Relaxed surfaces of BSc4Se3 (R-3m)

Miller indices refer to the conventional cell with roughly a = 3.8 Å, c = 36.4 Å. A slab's termination, or an adsorbate's site, needn't be the most stable one. Unless it was free, the lattice is the bulk crystal's, which may come from another functional.

A (01-15) slab (8 B, 32 Sc and 24 Se atoms, net moment 1.9 μB), relaxed in r2SCAN+rVV10:
64
Lattice="7.4549 0 0 1.8637 13.7341 0 0 0 26.7804" pbc="T T F"
Se 1.865 9.691 7.467
Se 5.589 9.958 8.044
Sc 3.553 11.706 8.256
Sc 7.628 11.706 8.254
Se 5.604 6.16 8.473
Se 1.849 6.13 8.563
Sc 3.722 8.069 8.597
Sc 7.46 8.084 8.593
Se 5.539 2.421 9.447
Sc 7.424 4.399 9.431
Sc 3.755 4.453 9.416
Se 1.913 2.454 9.485
B 1.862 12.36 9.602
Sc 3.725 0.227 10.133
Sc 7.458 0.711 10.284
B 3.481 12.504 10.395
B 7.7 12.499 10.396
Sc 5.594 10.871 10.926
Se 3.751 8.755 11.12
Se 7.434 8.751 11.117
Sc 5.588 6.764 11.217
Sc 1.864 10.721 11.194
Sc 1.869 6.821 11.296
Se 3.716 4.99 11.962
Se 7.468 4.99 11.971
Sc 5.58 3.077 12.145
Sc 1.876 3.057 12.184
Se 3.733 1.175 12.7
Se 7.448 1.218 12.854
Sc 3.722 12.765 12.934
Sc 7.46 12.763 12.932
B 5.591 11.243 13.271
B 1.864 11.167 13.509
Sc 3.733 9.645 13.847
Sc 7.45 9.647 13.848
Se 5.598 7.458 13.926
Se 1.858 7.501 14.08
Sc 3.715 5.619 14.597
Sc 7.466 5.599 14.635
Se 1.876 3.686 14.819
Se 5.578 3.686 14.809
Sc 3.723 1.855 15.484
Sc 7.458 1.912 15.563
Sc 5.591 11.689 15.586
Se 3.704 13.655 15.661
Se 7.476 13.659 15.664
Sc 1.861 11.539 15.855
B 3.974 9.906 16.385
B 7.21 9.911 16.384
Sc 5.588 7.964 16.496
Sc 1.867 8.449 16.648
B 5.593 10.05 17.178
Sc 5.622 4.277 17.35
Se 3.678 6.222 17.296
Se 7.508 6.255 17.333
Sc 1.836 4.223 17.365
Sc 1.869 0.607 18.184
Sc 5.586 0.591 18.187
Se 3.742 2.546 18.218
Se 7.442 2.516 18.307
Sc 3.902 10.704 18.524
Sc 7.282 10.704 18.526
Se 1.866 12.452 18.737
Se 5.59 12.719 19.314

A (0001) slab (1 B, 4 Sc and 3 Se atoms, net moment 0.1 μB), relaxed in r2SCAN+rVV10 with the first 3 atoms held:
8
Lattice="3.7275 0 0 -1.8637 3.2281 0 0 0 25.6633" pbc="T T F"
Se 0 0 11.746
Sc 1.864 1.076 13.333
Se 0 2.152 14.98
Sc 0 0 7.612
B 1.864 1.076 8.618
Sc 0 2.152 9.923
Sc 0 0 16.78
Se 1.864 1.076 18.193

A (0 1 -1 14) slab (5 B, 20 Sc and 15 Se atoms), relaxed in r2SCAN+rVV10:
40
Lattice="3.7275 0 0 0 19.6626 0 0 0 25.3873" pbc="T T F"
Se 0 18.501 7.352
Sc 1.864 0.517 8.078
Se 0 2.55 8.186
Sc 0 10.569 8.601
B 1.864 12.03 8.839
Sc 1.864 4.294 9.107
Sc 0 13.519 9.171
Se 0 6.174 9.329
Se 1.864 15.688 9.505
Sc 0 17.624 9.843
Sc 1.864 7.99 10.469
Se 1.864 19.467 10.578
B 0 9.574 10.735
Sc 0 1.753 10.895
Sc 1.864 11.163 11.067
Se 1.864 3.602 11.569
Se 0 13.215 11.838
Sc 1.864 15.109 12.181
Sc 0 5.62 12.333
B 1.864 7.174 12.694
Se 0 17.005 12.694
Sc 0 8.727 13.054
Sc 1.864 18.901 13.207
Se 0 1.133 13.549
Se 1.864 10.746 13.818
Sc 1.864 3.185 14.321
Sc 0 12.595 14.492
B 0 4.773 14.652
Se 1.864 14.543 14.81
Sc 1.864 6.358 14.919
Sc 0 16.386 15.545
Se 1.864 18.322 15.883
Se 0 8.174 16.058
Sc 0 0.828 16.217
Sc 1.864 10.053 16.281
B 1.864 2.317 16.548
Sc 0 3.778 16.786
Se 0 11.798 17.201
Sc 1.864 13.83 17.31
Se 0 15.509 18.036

A (01-18) slab (4 B, 16 Sc and 12 Se atoms, net moment 1.7 μB), relaxed in r2SCAN+rVV10:
32
Lattice="3.7275 0 0 0 15.2899 0 0 0 23.3182" pbc="T T F"
Se 1.864 2.198 7.23
Se 1.864 6.056 7.447
Se 1.864 13.567 7.481
Sc 0 4.151 7.676
Sc 0 0.263 7.758
Sc 0 11.252 7.885
Sc 0 8.131 8.04
B 1.864 9.766 8
Sc 1.864 2.259 10.025
Se 0 4.222 10.237
Sc 1.864 13.716 10.204
Sc 1.864 9.606 10.326
Se 0 0.358 10.363
Sc 1.864 6.378 10.439
B 0 7.968 10.44
Se 0 11.804 10.514
Se 1.864 2.419 12.804
B 1.864 6.255 12.879
Sc 0 7.845 12.88
Sc 0 4.617 12.992
Se 1.864 13.865 12.955
Sc 0 0.507 13.114
Se 1.864 10.002 13.081
Sc 0 11.964 13.294
B 0 4.457 15.318
Sc 1.864 6.092 15.278
Sc 1.864 2.971 15.433
Sc 1.864 10.072 15.642
Sc 1.864 13.96 15.56
Se 0 0.657 15.837
Se 0 8.167 15.871
Se 0 12.025 16.088

A (0 1 -1 11) slab (5 B, 20 Sc and 15 Se atoms, net moment 0.6 μB), relaxed in r2SCAN+rVV10 with the first 15 atoms held:
40
Lattice="3.7275 0 0 1.8637 17.3141 0 0 0 26.1847" pbc="T T F"
Se 3.727 8.838 11.086
Sc 1.864 10.941 11.581
B 3.727 12.56 11.624
Sc 1.864 14.18 11.667
Se 3.727 16.283 12.162
Sc 3.727 0.863 12.462
Se 1.864 2.8 12.802
Sc 3.727 4.737 13.142
Se 1.864 6.631 13.442
Sc 3.727 8.734 13.937
B 1.864 10.354 13.98
Sc 3.727 11.973 14.023
Se 1.864 14.076 14.518
Sc 3.727 15.97 14.818
Se 3.727 0.593 15.158
Se 1.864 3.688 7.347
Sc 3.727 5.423 7.911
Se 1.864 7.43 7.863
Se 1.864 11.126 8.503
Sc 3.727 9.265 8.554
Sc 3.727 13.067 9.298
B 1.864 14.723 9.394
Sc 3.727 16.205 9.486
Se 3.727 1.132 9.728
Sc 1.864 3.065 9.908
Se 3.727 4.993 10.475
Sc 1.864 6.948 10.669
Sc 1.864 2.447 15.588
Se 3.727 4.387 15.752
Sc 1.864 6.596 16.226
Sc 1.864 9.861 16.313
B 3.727 8.221 16.355
Se 3.727 11.855 17.116
Sc 1.864 13.733 17.06
Sc 3.727 0.273 17.704
Se 3.727 15.595 17.721
Se 1.864 2.126 18.349
Sc 3.727 4.416 18.403
B 1.864 5.938 18.528
Sc 3.727 7.447 18.576

A (0 1 -1 17) slab (6 B, 24 Sc and 18 Se atoms), relaxed in r2SCAN+rVV10 with the first 19 atoms held:
48
Lattice="3.7275 0 0 1.8637 22.2327 0 0 0 26.9487" pbc="T T F"
Sc 3.727 18.891 11.465
B 1.864 4.626 11.64
Sc 1.864 12.593 11.814
Sc 3.727 6.2 12.025
Se 1.864 20.679 12.16
Se 3.727 14.414 12.557
Se 1.864 8.15 12.954
Sc 1.864 0.396 13.089
Sc 1.864 16.235 13.3
B 3.727 1.97 13.474
Sc 3.727 9.937 13.649
Sc 1.864 3.544 13.859
Se 3.727 18.023 13.994
Se 1.864 11.758 14.392
Se 3.727 5.494 14.789
Sc 1.864 19.973 14.924
Sc 3.727 13.579 15.135
B 3.727 21.547 15.309
Sc 1.864 7.281 15.483
Se 3.727 16.481 7.445
Sc 1.864 18.042 8.357
Se 3.727 19.998 8.769
Se 1.864 13.517 9.333
Sc 1.864 5.793 9.566
Sc 3.727 15.243 9.798
Sc 1.864 21.658 9.791
B 3.727 7.249 9.898
Se 1.864 1.264 10.116
Sc 1.864 8.715 10.349
Se 1.864 17.07 10.762
Se 3.727 10.787 11.074
Sc 3.727 3.005 11.313
Sc 3.727 0.941 15.63
Se 1.864 15.38 15.79
Se 3.727 9.103 16.177
Sc 3.727 17.347 16.709
Se 1.864 2.688 16.841
Sc 1.864 10.867 17.085
Sc 3.727 4.53 17.163
B 1.864 18.961 17.203
Sc 3.727 20.417 17.389
Se 3.727 12.715 17.737
Se 1.864 6.197 18.186
Sc 1.864 14.796 18.387
Sc 3.727 8.174 18.587
B 3.727 16.279 18.823
Sc 1.864 17.717 19.206
Se 1.864 9.737 19.503
